Relaxed surfaces of La8BiS7 (Fm-3m)

Miller indices refer to the conventional cell with roughly a = 11.8 Å. A slab's termination, or an adsorbate's site, needn't be the most stable one. Unless it was free, the lattice is the bulk crystal's, which may come from another functional.

A (100) slab (2 Bi, 16 La and 14 S atoms), relaxed in r2SCAN with the first 16 atoms held:
32
Lattice="8.4821 0 0 0 8.4821 0 0 0 24.7933" pbc="T T F"
La 4.241 4.241 10.662
La 4.241 0 10.819
S 2.121 2.121 10.819
S 6.362 2.121 10.819
La 0 4.241 10.819
S 2.121 6.362 10.819
S 6.362 6.362 10.819
La 0 0 10.975
S 0 0 13.818
S 4.241 0 13.818
La 2.01 2.01 13.818
La 6.472 2.01 13.818
S 0 4.241 13.818
Bi 4.241 4.241 13.818
La 2.01 6.472 13.818
La 6.472 6.472 13.818
Bi 0 0 7.319
S 4.241 4.241 7.6
S 4.241 0 7.874
S 0 4.241 7.874
La 2.212 2.212 7.992
La 6.27 2.212 7.992
La 2.212 6.27 7.992
La 6.27 6.27 7.992
La 0 0 16.613
La 4.241 0 16.603
La 0 4.241 16.603
S 2.127 2.127 16.885
S 6.355 2.127 16.885
La 4.241 4.241 16.871
S 2.127 6.355 16.885
S 6.355 6.355 16.885
